Relaxed surfaces of TaS2 (P63/mmc)

Miller indices refer to the conventional cell with roughly a = 3.3 Å, c = 12.1 Å. A slab's termination, or an adsorbate's site, needn't be the most stable one. Unless it was free, the lattice is the bulk crystal's, which may come from another functional.

A (0001) slab with O added as an adsorbate (OS12Ta6), relaxed in RPBE with the first 9 atoms held:
19
Lattice="0 5.7639 0 -4.9917 2.8819 0 0 0 24.1318" pbc="T T F"
S -1.664 0.961 5.336
S -3.328 3.843 5.336
S 0 3.843 5.336
Ta 0 0 6.915
Ta -1.664 2.882 6.915
Ta -3.328 5.764 6.915
S -1.664 0.961 8.492
S -3.328 3.843 8.492
S 0 3.843 8.492
S -3.35 1.934 13.261
S -0.022 1.934 13.261
S -1.686 4.816 13.402
Ta -1.686 2.821 14.868
Ta -4.95 2.932 14.868
Ta -3.414 5.813 14.868
S -1.686 4.816 16.362
S -3.35 1.934 16.471
S -0.022 1.934 16.471
O -1.686 4.816 17.861

A (0001) slab with O added as an adsorbate (OS12Ta6), relaxed in RPBE with the first 9 atoms held:
19
Lattice="0 5.7639 0 -4.9917 2.8819 0 0 0 24.1318" pbc="T T F"
S -1.664 0.961 5.336
S -3.328 3.843 5.336
S 0 3.843 5.336
Ta 0 0 6.915
Ta -1.664 2.882 6.915
Ta -3.328 5.764 6.915
S -1.664 0.961 8.492
S -3.328 3.843 8.492
S 0 3.843 8.492
S -3.521 2.033 13.291
S -1.664 4.581 13.291
S -4.799 4.915 13.291
O -1.664 0.961 14.77
Ta -4.954 2.86 14.961
Ta -1.664 2.925 14.961
Ta -3.365 5.742 14.961
S -3.435 1.983 16.621
S -1.664 4.679 16.621
S -4.884 4.865 16.621

A (0001) slab with CO added as an adsorbate (COS12Ta6), relaxed in RPBE with the first 9 atoms held:
20
Lattice="0 5.7639 0 -4.9917 2.8819 0 0 0 24.1318" pbc="T T F"
S -1.664 0.961 5.336
S -3.328 3.843 5.336
S 0 3.843 5.336
Ta 0 0 6.915
Ta -1.664 2.882 6.915
Ta -3.328 5.764 6.915
S -1.664 0.961 8.492
S -3.328 3.843 8.492
S 0 3.843 8.492
S -3.336 1.934 13.364
S -0.008 1.933 13.364
S -1.672 4.815 13.364
Ta -0.008 0.012 14.941
Ta -1.672 2.894 14.941
Ta -3.336 5.776 14.941
S -3.336 1.934 16.518
S -0.008 1.933 16.518
S -1.672 4.816 16.518
O -4.807 6.981 20.522
C -0.608 3.412 20.968
